Relaxed crystal structures

La3Zn11 (Immm), relaxed in r2SCAN+rVV10:
{"group": "Immm", "cell": {"a": 4.481, "b": 8.824, "c": 13.425}, "sites": [["La", "2a", 0, 0, 0], ["La", "4i", 0, 0, 0.2961], ["Zn", "2d", 0.5, 0, 0.5], ["Zn", "4h", 0, 0.1824, 0.5], ["Zn", "8l", 0, 0.2829, 0.1379], ["Zn", "8l", 0, 0.3578, 0.3442]]}

La3Zn11 (Immm), relaxed in rev-vdW-DF2:
{"group": "Immm", "cell": {"a": 4.513, "b": 8.884, "c": 13.436}, "sites": [["La", "2a", 0, 0, 0], ["La", "4i", 0, 0, 0.2973], ["Zn", "2d", 0.5, 0, 0.5], ["Zn", "4h", 0, 0.1845, 0.5], ["Zn", "8l", 0, 0.2824, 0.1395], ["Zn", "8l", 0, 0.3586, 0.3434]]}

CoNi8 (I4/mmm), relaxed in r2SCAN+rVV10:
{"group": "I4/mmm", "cell": {"a": 7.341, "c": 3.477}, "sites": [["Co", "2a", 0, 0, 0], ["Ni", "8h", 0.3349, 0.3349, 0], ["Ni", "8i", 0.3323, 0, 0]]}

Cs3Hg4 (Immm), relaxed in r2SCAN+rVV10:
{"group": "Immm", "cell": {"a": 5.276, "b": 5.121, "c": 22.568}, "sites": [["Cs", "2a", 0, 0, 0], ["Cs", "4j", 0.5, 0, 0.3126], ["Hg", "4i", 0, 0, 0.4339], ["Hg", "4j", 0.5, 0, 0.1365]]}

Cs3Hg4 (C2/m), relaxed in r2SCAN+rVV10:
{"group": "C2/m", "cell": {"a": 12.539, "b": 5.527, "c": 8.929, "beta": 109.35}, "sites": [["Cs", "2d", 0, 0.5, 0.5], ["Cs", "4i", 0.1395, 0, 0.2294], ["Hg", "4i", 0.1675, 0, 0.8126], ["Hg", "4i", 0.3957, 0, 0.0678]]}

Nb3Mo7 (C2/m), relaxed in r2SCAN+rVV10:
{"group": "C2/m", "cell": {"a": 13.502, "b": 4.502, "c": 5.517, "beta": 105.75}, "sites": [["Nb", "2a", 0, 0, 0], ["Nb", "4i", 0.1993, 0, 0.7998], ["Mo", "2c", 0, 0, 0.5], ["Mo", "4i", 0.1997, 0, 0.3026], ["Mo", "4i", 0.3998, 0, 0.6004], ["Mo", "4i", 0.4013, 0, 0.1025]]}
